Relaxed structures from a DFT study of randomly placed Cl atoms on Ru sites in RuAl (Pm-3m); 6.1 per 100 lattice sites, or 12% of the Ru sites

They can include metastable forms, forms that only their symmetry keeps from distorting, and reference structures, such as a clean host or a free molecule. Many lattices were held, and may come from another functional. Learned potentials proposed many of the starting structures, and made any amorphous part.

A periodic cell (106 Al, 13 Cl and 93 Ru atoms), relaxed in PBEsol with the lattice free:
212
Lattice="-0.0098 -12.0896 6.0072 2.9934 -6.057 -12.0435 15.0083 3.0406 3.0151" pbc="T T T"
Al 4.583 -7.506 -10.398
Ru 9.05 -6.055 -9.069
Ru 12.014 -6.065 -9.116
Ru 6.005 -9.055 -8.994
Ru 2.922 -6.156 -9.043
Ru 6.05 -6.026 -8.962
Ru 17.986 -3.067 -8.982
Ru 2.98 -9.144 -8.919
Cl 14.572 -3.341 -8.635
Al 7.685 -4.471 -7.693
Al 7.612 -7.622 -7.607
Al 10.494 -7.565 -7.568
Al 4.341 -4.657 -7.633
Al 10.513 -4.561 -7.588
Al 7.549 -10.558 -7.528
Al 10.528 -10.557 -7.514
Al 4.465 -7.571 -7.52
Al 13.465 -7.581 -7.532
Al 4.567 -13.323 -7.384
Al 4.499 -10.557 -7.432
Al 13.316 -4.792 -7.362
Al 16.584 -4.676 -7.438
Cl 5.504 -15.571 -6.361
Ru 3.001 -15.141 -6.117
Ru 12.037 -3.064 -6.069
Ru 14.935 -3.062 -6.103
Ru 9.047 -2.98 -6.095
Ru 2.982 -12.072 -5.971
Ru 12.136 -11.964 -5.964
Ru 9.021 -9.055 -6.038
Ru 12.023 -9.06 -6.049
Ru 14.97 -9.066 -5.991
Ru 17.939 -9.09 -5.972
Ru 2.965 -9.039 -5.982
Ru 6.004 -9.036 -6.04
Ru 2.949 -6.063 -6.008
Ru 11.909 -6.146 -6.005
Ru 14.999 -6.061 -6.02
Ru 8.958 -5.983 -5.999
Ru 3.037 -3.015 -6.027
Ru 9.003 -12.13 -5.91
Ru 6.041 -11.967 -5.926
Cl 6.504 -5.841 -5.608
Cl 5.513 -3.111 -5.62
Al 7.192 -13.916 -4.787
Al 10.611 -1.531 -4.748
Al 10.747 -13.656 -4.601
Al 13.524 -13.556 -4.598
Al 7.503 -10.419 -4.563
Al 10.574 -4.592 -4.603
Al 1.436 -4.532 -4.62
Al 13.467 -1.48 -4.551
Al 16.487 -1.532 -4.568
Al 7.562 -16.683 -4.499
Al 4.462 -13.505 -4.486
Al 4.471 -10.531 -4.506
Al 10.55 -10.495 -4.55
Al 13.537 -10.493 -4.462
Al 7.622 -7.681 -4.455
Al 4.437 -7.602 -4.515
Al 10.496 -7.605 -4.512
Al 13.483 -7.551 -4.496
Al 13.471 -4.561 -4.517
Al 16.431 -4.535 -4.489
Al 4.433 -16.795 -4.383
Al 16.446 -7.547 -4.434
Al 4.218 -4.656 -4.373
Al 16.317 -10.334 -4.288
Al 7.886 -4.271 -4.259
Cl 8.658 -12.556 -3.419
Ru 9.037 -15.014 -3.167
Ru 6.089 -5.941 -3.171
Ru 3.085 -15.157 -3.14
Ru 6.128 -12.178 -3.074
Ru 6.022 -9.063 -3.056
Ru 5.97 -2.984 -3.126
Ru 14.917 -2.969 -3.088
Ru 5.995 -15.166 -2.994
Ru 12.12 -15.148 -3.02
Ru 12.062 -12.064 -3.035
Ru 15.025 -12.068 -3.002
Ru 2.96 -12.038 -3.002
Ru 9.032 -9.083 -2.979
Ru 11.987 -9.075 -2.994
Ru 3.024 -9.021 -2.951
Ru 9.033 -6.106 -3
Ru 11.962 -6.044 -3.035
Ru 14.948 -6.031 -2.996
Ru 3.001 -2.998 -2.987
Ru 11.912 -2.992 -3.021
Ru 14.933 -8.972 -2.874
Ru 2.929 -6.097 -2.945
Cl 9.471 -2.92 -2.547
Al 1.37 -4.436 -1.909
Al 4.752 -7.403 -1.756
Al 4.625 -10.726 -1.7
Al 1.221 -7.62 -1.723
Al 10.591 -13.645 -1.557
Al 4.464 -13.527 -1.638
Al 1.435 -10.49 -1.634
Al 4.561 -4.458 -1.592
Al 13.475 -4.522 -1.566
Al 1.514 -1.475 -1.576
Al 13.48 -1.474 -1.587
Al 16.518 -13.557 -1.462
Al 16.497 -10.56 -1.504
Al 7.465 -10.532 -1.499
Al 10.496 -10.533 -1.505
Al 13.478 -10.544 -1.477
Al 10.517 -7.57 -1.47
Al 7.501 -7.534 -1.527
Al 13.426 -7.533 -1.496
Al 16.491 -7.492 -1.482
Al 7.4 -4.574 -1.466
Al 16.428 -4.521 -1.53
Al 4.462 -1.464 -1.495
Al 7.349 -13.716 -1.386
Al 13.42 -13.458 -1.439
Al 10.629 -4.684 -1.425
Al 7.276 -1.557 -1.394
Al 10.793 -1.465 -1.234
Cl 3.413 -8.937 -0.463
Cl 2.531 -6.038 -0.368
Ru 14.932 0.093 -0.158
Ru 2.902 -12.128 -0.072
Ru 8.958 -12.116 -0.089
Ru 11.914 -12.054 -0.072
Ru 5.874 -9.017 -0.066
Ru 9.01 -5.976 -0.073
Ru 9.019 -3.009 -0.1
Ru 14.932 -2.976 -0.076
Ru 9.023 -0.037 -0.093
Ru 14.987 -12.088 -0.036
Ru 5.92 -12.007 -0.007
Ru 8.91 -9.066 -0.006
Ru 11.983 -9.03 0.001
Ru 14.902 -6.067 -0.044
Ru 5.925 -6.042 -0.003
Ru 12.016 -6.044 0.029
Ru 5.914 -3.054 -0.015
Ru 12.04 -3.067 0.008
Ru 2.966 -2.926 0.011
Ru 5.986 0.031 0.003
Ru 2.933 0.067 -0.022
Ru 14.999 -9.096 0.063
Cl 0.59 -3.593 0.148
Ru 12.057 0.083 0.06
Al 16.675 -10.778 1.264
Al 7.563 -7.409 1.318
Al 7.549 -13.525 1.429
Al 13.318 -10.656 1.391
Al 7.49 -10.596 1.421
Al 10.453 -10.49 1.368
Al 10.451 -7.498 1.446
Al 13.468 -1.507 1.422
Al 10.432 1.457 1.364
Al 1.444 -10.508 1.528
Al 13.439 -7.529 1.488
Al 7.505 -4.51 1.467
Al 10.513 -4.506 1.504
Al 13.479 -4.492 1.508
Al 4.518 -1.501 1.524
Al 7.493 -1.535 1.452
Al 10.5 -1.522 1.475
Al 1.579 -13.641 1.587
Al 4.349 -13.403 1.566
Al 4.493 -10.56 1.577
Al 4.541 -7.538 1.629
Al 4.519 -4.516 1.595
Al 13.55 1.455 1.57
Al 1.442 -7.658 1.677
Al 1.588 -4.633 1.913
Cl 15.334 -9.497 2.652
Ru 6.035 -12.159 2.941
Ru 15.018 -11.987 2.907
Ru 11.843 -9.035 2.943
Ru 11.888 -12.071 2.971
Ru 2.938 -11.979 2.988
Ru 8.881 -8.941 3.018
Ru 9.014 -6.002 2.973
Ru 12.016 -6.027 2.988
Ru 14.996 -5.971 3.015
Ru 6.048 -3.046 2.984
Ru 9.01 -3.017 2.954
Ru 15.072 -2.987 3.012
Ru 12.024 -2.91 2.974
Ru 11.985 0.031 3.038
Ru 3.06 -6.124 3.075
Ru 6.071 -6.066 3.079
Ru 3.022 -9.059 3.182
Cl 9.401 -12.175 3.318
Cl 6.445 -8.602 3.313
Al 1.244 -10.846 4.32
Al 4.63 -10.686 4.445
Al 13.351 -10.587 4.401
Al 13.461 -7.566 4.405
Al 13.393 -4.407 4.399
Al 10.552 -7.444 4.532
Al 10.551 -4.488 4.461
Al 7.49 -10.665 4.552
Al 10.604 -10.436 4.589
Al 13.416 -1.566 4.616
Al 4.445 -7.407 4.653
Al 7.727 -7.272 4.721
Ru 9.041 -9.076 5.925
Ru 6.06 -8.999 5.93
Ru 14.851 -9.183 5.969
Ru 12.078 -9.007 5.992
Ru 12.117 -5.982 6.078
Cl 14.601 -5.739 6.475
Al 7.531 -10.573 7.482
Al 13.35 -7.723 7.705

A periodic cell (106 Al, 13 Cl and 93 Ru atoms), relaxed in PBEsol with the lattice free:
212
Lattice="-3.0314 6.0413 -12.0062 3.0318 -12.0477 -5.9858 -15.1088 -2.9988 -0.0011" pbc="T T T"
Ru -0.07 -5.963 -17.856
Al -4.354 -4.755 -16.656
Al -1.718 -4.299 -16.691
Al -7.402 -7.363 -16.603
Al -13.531 -7.331 -16.628
Al -7.651 -4.553 -16.571
Al -4.492 -7.532 -16.51
Al -10.665 -7.386 -16.545
Cl -12.264 -3.405 -15.397
Cl -0.388 -5.586 -15.224
Ru -12.139 -5.853 -15.073
Ru -5.974 -5.896 -15.063
Cl -5.632 -3.416 -15.132
Ru -2.913 -5.97 -15.005
Ru -15.228 -5.944 -15.041
Ru -9.038 -5.932 -15.04
Ru -15.194 -2.97 -14.996
Ru -3.127 -3.008 -15
Ru -12.208 -8.878 -14.935
Ru -8.956 -2.857 -14.948
Cl -8.602 -0.422 -14.536
Al -13.641 -10.611 -13.586
Al -10.608 -7.382 -13.576
Al -10.656 -10.549 -13.497
Al -1.51 -7.618 -13.468
Al -4.484 -7.478 -13.506
Al -7.473 -7.373 -13.497
Al -13.62 -7.273 -13.514
Al -4.526 1.52 -13.454
Al -7.604 -4.567 -13.362
Al -13.745 -4.546 -13.411
Al -10.461 -4.528 -13.449
Al -13.483 -1.583 -13.383
Al -10.772 -1.58 -13.411
Al -1.582 -1.508 -13.429
Al -4.469 -1.447 -13.367
Al -7.415 1.645 -13.426
Al -4.37 -4.653 -13.316
Al -1.63 -4.376 -13.331
Al -16.796 -1.664 -13.273
Al -7.238 -1.804 -13.24
Ru -9.115 -8.966 -12.106
Ru -6.057 -8.955 -12.065
Ru -8.92 -0.091 -12.105
Ru -15.183 0.011 -12.113
Ru -2.981 -9.039 -12.01
Ru 0.06 -9.017 -12.047
Ru -9.087 -6.074 -11.991
Ru -2.874 -6.091 -11.979
Ru -15.153 -6.012 -11.981
Ru -6.004 -5.985 -11.982
Ru 0.096 -6 -12.001
Ru -12.088 -5.887 -11.995
Ru -15.09 -2.97 -12.007
Ru -9.086 -2.978 -12.002
Ru -6.032 -0.015 -11.966
Ru -9.029 3.011 -12.04
Ru -5.999 3.003 -11.979
Ru -3.018 3.024 -11.976
Ru -15.171 3.063 -11.985
Ru -12.095 -3.111 -11.887
Ru -3.095 -2.986 -11.907
Ru -3.076 -0.034 -11.876
Ru -12.082 2.991 -11.874
Ru -5.935 -3.135 -11.751
Cl -12.497 -8.931 -11.593
Cl -12.179 0.468 -11.447
Al -7.619 -10.351 -10.739
Al -4.534 -10.35 -10.706
Al -10.576 -10.537 -10.596
Al -10.154 1.438 -10.599
Al -1.431 -7.596 -10.53
Al -7.558 -7.525 -10.492
Al -4.536 -7.545 -10.521
Al -7.621 -4.553 -10.46
Al -1.519 -4.499 -10.474
Al -16.612 -1.496 -10.488
Al -1.508 -1.493 -10.485
Al -16.662 1.487 -10.517
Al -7.476 1.515 -10.474
Al -4.576 1.492 -10.464
Al -4.601 4.392 -10.534
Al -13.679 -10.715 -10.42
Al -10.512 -7.457 -10.439
Al -13.707 -7.263 -10.391
Al -4.431 -4.633 -10.425
Al -13.689 -4.503 -10.416
Al -10.487 -4.532 -10.422
Al -13.713 -1.566 -10.419
Al -10.472 -1.58 -10.437
Al -7.511 -1.556 -10.418
Al -4.564 -1.481 -10.38
Al -13.976 1.626 -10.444
Cl -11.796 2.684 -9.376
Cl -6.058 -11.689 -9.185
Ru -12.118 -9.009 -9.108
Ru -2.949 -6.17 -9.058
Ru 0.064 -5.988 -9.1
Ru -12.072 0.068 -9.072
Ru -12.089 -12.028 -9.034
Ru -9.078 -9.095 -8.971
Ru -6.053 -9.089 -8.991
Ru -3.016 -9.138 -9.005
Ru -0.024 -9.108 -8.987
Ru -9.081 -6.091 -8.982
Ru -6.072 -6.053 -9.017
Ru -12.084 -5.992 -9.017
Ru -15.166 -2.999 -8.967
Ru -12.096 -2.961 -9.043
Ru -3.01 -3.016 -8.98
Ru -15.132 0.043 -9.037
Ru -9.05 0 -9.014
Ru -3 0.028 -9.012
Ru -6.058 3.031 -8.98
Ru -3.055 2.974 -9.027
Ru -9.064 3.094 -9.018
Ru -6.012 -3.08 -8.872
Ru -9.041 -3.019 -8.938
Ru -0.075 -2.962 -8.946
Ru -6.058 -0.009 -8.923
Cl -3.119 -11.642 -8.734
Cl -9.026 -11.653 -8.649
Al -1.345 -7.407 -7.708
Al -4.301 -4.732 -7.696
Al -13.622 -7.482 -7.554
Al -4.629 -7.473 -7.597
Al -7.716 -4.63 -7.582
Al -4.433 -1.394 -7.57
Al -1.243 -10.624 -7.512
Al 1.531 -10.561 -7.526
Al -10.597 -7.5 -7.492
Al -7.6 -7.493 -7.469
Al 1.501 -7.49 -7.545
Al -13.625 -4.462 -7.537
Al -10.602 -4.512 -7.526
Al -1.499 -4.546 -7.544
Al -13.607 -1.484 -7.55
Al -10.587 -1.494 -7.515
Al -7.615 -1.455 -7.509
Al -1.559 -1.488 -7.478
Al -7.573 1.534 -7.513
Al -4.522 1.503 -7.501
Al -1.537 1.502 -7.513
Al -10.695 -13.605 -7.421
Al -10.787 -10.369 -7.427
Al -10.448 1.416 -7.435
Al -7.503 -10.269 -7.274
Al -4.567 -10.236 -7.218
Cl -5.759 -3.408 -6.466
Ru -3.001 -12.011 -6.174
Ru -6.016 -12.069 -6.101
Ru -12.191 -12.035 -6.079
Ru -9.058 -11.951 -6.126
Ru -12.162 -5.967 -6.061
Ru -0.016 -6 -6.079
Ru -12.1 0.032 -6.074
Ru 0.084 -12.133 -6.048
Ru -12.153 -8.931 -5.983
Ru -0.113 -8.927 -6.026
Cl -2.557 -8.602 -5.985
Ru -2.98 -6.08 -6.001
Ru -6.022 -5.878 -6.029
Ru -3.037 -3.088 -6.042
Ru -15.148 -2.985 -6.046
Ru -12.133 -3.005 -6.048
Ru -9.102 -3.029 -6.023
Ru -0.025 -2.989 -6.035
Ru -15.121 -0.032 -6.03
Ru -6.049 0.006 -5.957
Ru -3.043 -0.037 -5.978
Ru -9.14 -9.016 -5.905
Ru -6.079 -8.87 -5.87
Ru -9.094 -5.976 -5.937
Ru -9.04 -0.014 -5.903
Al -10.822 -10.629 -4.678
Al -7.402 -10.603 -4.591
Al -13.736 -7.542 -4.649
Al -10.692 -7.375 -4.583
Al -4.554 -7.427 -4.617
Al -13.674 -4.418 -4.588
Al -7.483 -1.703 -4.629
Al -10.639 -1.617 -4.618
Al -13.642 -1.534 -4.588
Al -4.414 1.556 -4.612
Al 1.446 -7.483 -4.535
Al -7.578 -7.373 -4.489
Al -10.648 -4.452 -4.53
Al -1.485 -4.503 -4.5
Al -1.474 -1.553 -4.533
Al -4.45 -1.536 -4.504
Al -1.506 1.483 -4.538
Al -1.33 -7.259 -4.395
Al -4.396 -4.561 -4.417
Al -7.604 -4.54 -4.43
Ru -15.094 -2.996 -3.011
Ru -9.068 -3.015 -2.979
Ru -5.999 -3.009 -3.015
Ru -2.965 -3.023 -3.018
Ru 0.096 -3.047 -2.955
Ru -12.127 -2.921 -3.006
Ru -2.916 -0.057 -3.042
Ru -3.026 -6.105 -2.905
Ru -9.154 -6.006 -2.927
Ru 0.034 -5.975 -2.931
Cl -12.557 -6.268 -2.645
Al -7.505 -4.499 -1.537
Al -10.663 -4.383 -1.541
Al -4.401 -1.6 -1.483
Al -1.449 -1.556 -1.506
Al -13.74 -4.333 -1.386
Al -10.566 -1.664 -1.393
Al -7.568 -1.696 -1.43

A periodic cell (106 Al, 13 Cl and 93 Ru atoms), relaxed in PBEsol with the lattice free:
212
Lattice="0.0111 -6.0025 12.0725 -9.0448 9.0298 6.0409 -12.0439 -9.0071 -3.0308" pbc="T T T"
Al -13.478 -7.427 -1.593
Al -10.652 -7.483 -1.437
Ru -15.079 -6.039 0.033
Ru -12.135 -5.994 0.019
Ru -9.142 -6.044 -0.007
Ru -9.108 -2.967 0.019
Ru -6.068 -2.995 -0.03
Ru -12.147 -8.993 0.079
Al -4.646 -1.339 1.138
Al -7.655 -4.529 1.41
Al -7.648 -1.461 1.413
Al -1.307 -1.42 1.404
Al -10.583 -7.466 1.548
Al -16.601 -4.481 1.522
Al -10.6 -4.477 1.501
Al -13.589 -1.484 1.474
Al -10.627 -1.407 1.528
Al -13.538 -4.429 1.556
Al -13.39 -7.283 1.736
Cl -3.184 -2.491 2.563
Ru -12.032 -8.974 3.049
Ru -9.058 -8.995 3.005
Ru -9.057 -5.951 2.986
Ru -15.061 -5.92 3.049
Ru -6.003 -5.913 2.972
Ru -15.088 -2.948 3.038
Ru -12.076 -2.927 3.046
Ru -9.127 -2.902 2.99
Ru -15.174 -0.07 3.049
Ru -12.172 0.058 3.04
Ru -6.06 2.981 3.021
Ru -12.01 -5.888 3.099
Ru -18.005 -2.93 3.073
Cl -17.616 -0.441 3.106
Ru -9.038 -0.007 3.074
Ru -9.079 3.022 3.078
Cl -5.46 -0.522 3.174
Cl -5.959 -3.408 3.433
Cl -2.668 0.29 3.492
Al -3.926 -4.24 4.307
Al -7.609 -7.503 4.432
Al -13.526 -10.451 4.549
Al -10.474 -10.487 4.512
Al -13.555 -7.45 4.531
Al -10.523 -7.468 4.476
Al -7.872 -4.479 4.515
Al -13.588 -4.407 4.524
Al -10.598 -4.402 4.542
Al -16.566 -4.475 4.584
Al -13.559 -1.498 4.61
Al -10.607 -1.459 4.586
Al -10.557 1.486 4.567
Al -7.594 1.579 4.602
Al -10.52 4.548 4.591
Al -7.555 4.525 4.556
Al -19.679 -1.523 4.65
Al -7.736 -1.478 4.689
Al -13.457 1.327 4.73
Al -16.675 1.521 4.677
Al -4.614 1.728 4.739
Al -13.343 4.652 4.735
Al -16.469 -1.639 4.793
Al -1.337 -1.615 4.763
Al -4.468 -1.465 5.005
Cl -5.576 -5.461 5.565
Ru -12.043 -12.02 5.984
Ru -15.054 -8.977 5.992
Ru -11.967 -8.923 5.958
Ru -15.064 -5.984 6.037
Ru -9.12 -5.998 6.004
Ru -12.145 -5.916 5.977
Ru -6.015 -3.057 6.008
Ru -2.961 0.103 6.021
Ru -15.066 3.052 5.983
Ru -8.991 -8.941 6.081
Ru -18.115 -2.983 6.074
Ru -15.037 -3.043 6.133
Ru -12.092 -2.987 6.112
Ru -9.082 -3.018 6.067
Ru -18.177 -0.002 6.109
Ru -15.13 0.039 6.058
Ru -9.061 0.043 6.082
Ru -6.075 0.039 6.108
Ru -12.004 2.987 6.065
Ru -9.046 3.04 6.061
Ru -6.067 3.108 6.099
Ru -9.036 6.034 6.079
Ru -2.983 -2.963 6.16
Ru -12.026 -0.023 6.171
Ru -12.029 6.097 6.185
Al -7.26 -7.177 7.148
Al -13.337 -10.308 7.34
Al -10.574 -10.583 7.413
Al -10.762 -7.327 7.38
Al -13.525 4.365 7.408
Al -4.501 -7.55 7.54
Al -16.583 -7.536 7.504
Al -13.57 -7.501 7.514
Al -16.6 -4.542 7.546
Al -10.604 -4.52 7.536
Al -7.58 -4.513 7.529
Al -7.55 -1.521 7.534
Al -7.553 1.588 7.544
Al -10.475 4.448 7.548
Al -13.57 -4.533 7.6
Al -1.568 -4.502 7.569
Al -19.622 -1.504 7.613
Al -16.585 -1.471 7.572
Al -13.591 -1.487 7.587
Al -10.527 -1.527 7.559
Al -4.52 -1.482 7.639
Al -13.56 1.497 7.566
Al -10.505 1.523 7.576
Al -16.602 1.571 7.552
Al -4.527 1.565 7.565
Al -7.537 4.544 7.573
Al -4.426 -4.415 7.719
Cl -9.155 -8.583 8.531
Ru -8.98 -6.171 8.928
Ru -11.993 -14.953 9.034
Ru -9.083 -12.064 9.049
Ru -12.025 -11.949 8.986
Ru -15.026 -9.109 8.996
Ru -12.016 -8.985 9.027
Ru -15.115 -6.103 9.012
Ru -6.055 -6.007 9.035
Ru -9.015 -3.102 8.979
Ru -18.044 -2.984 9.021
Ru -15.127 -3.036 9.019
Ru -6.059 -3.034 9.014
Ru -8.997 0.037 9.021
Ru -6.076 0.046 9.002
Ru -15.102 0.09 9.047
Cl -6.457 -9.305 9.107
Ru -18.086 -6.043 9.055
Ru -12.074 -6.033 9.071
Ru -3.056 -6.043 9.067
Ru -12.055 -3.049 9.119
Ru -12.012 -0.056 9.105
Ru -12.029 2.977 9.063
Ru -6.036 3.019 9.086
Ru -8.994 3.065 9.084
Ru -9.05 6.004 9.127
Ru -21.053 -3.033 9.162
Ru -2.947 -2.962 9.191
Al -10.382 -4.699 10.348
Al -10.281 -1.574 10.273
Al -1.346 -4.643 10.393
Al -13.752 -1.523 10.364
Al -4.66 -1.435 10.4
Al -16.547 -7.598 10.511
Al -13.729 -4.615 10.455
Al -16.579 -4.519 10.534
Al -7.607 -4.495 10.538
Al -4.58 -4.493 10.513
Al -19.467 -4.406 10.467
Al -16.637 -1.489 10.523
Al -7.563 -1.519 10.502
Al -13.551 1.463 10.456
Al -10.426 1.642 10.479
Al -10.607 -10.515 10.617
Al -13.411 -10.405 10.644
Al -13.595 -7.514 10.573
Al -4.497 -7.465 10.581
Al -7.532 1.498 10.566
Al -7.532 4.493 10.631
Al -7.782 -10.55 10.68
Al -10.619 -7.43 10.664
Al -7.61 -7.393 10.717
Al -10.397 4.469 10.673
Cl -11.678 -0.278 11.6
Cl -11.665 -3.215 11.733
Cl -2.72 -2.564 11.71
Ru -15.042 -9.119 12.02
Ru -18.155 -6.079 11.99
Ru -6.085 -5.905 11.987
Ru -2.956 -5.917 12.031
Ru -15.017 -2.951 12.043
Ru -6.151 -2.987 12.041
Ru -5.994 -0.109 11.989
Ru -15.077 -0.043 12.03
Ru -9.135 -0.039 12.041
Ru -12.036 -8.929 12.101
Ru -15.149 -6.005 12.073
Ru -12.088 -5.915 12.052
Ru -9.109 -5.946 12.104
Ru -18.101 -3.047 12.051
Ru -9.181 -3.013 12.059
Ru -12.134 3.091 12.05
Ru -9.047 2.933 12.187
Al -7.373 1.25 13.347
Al -16.465 -7.649 13.373
Al -4.513 -4.337 13.408
Al -13.638 -4.58 13.549
Al -19.587 -4.468 13.542
Al -16.568 -4.457 13.49
Al -16.638 -1.675 13.469
Al -13.428 -1.418 13.478
Al -10.764 1.446 13.498
Al -7.611 -4.459 13.586
Al -7.59 -1.531 13.581
Al -4.623 -1.485 13.645
Al -10.507 -4.553 13.758
Al -10.458 -1.489 13.813
Cl -8.709 2.59 14.659
Ru -6.082 0.013 15.119
Ru -9.011 0.106 15.068
Ru -12.148 -2.973 15.154
Ru -12.03 0.022 15.154
Cl -14.631 -3.003 15.597
Al -7.524 1.418 16.725
Al -10.559 1.485 16.671
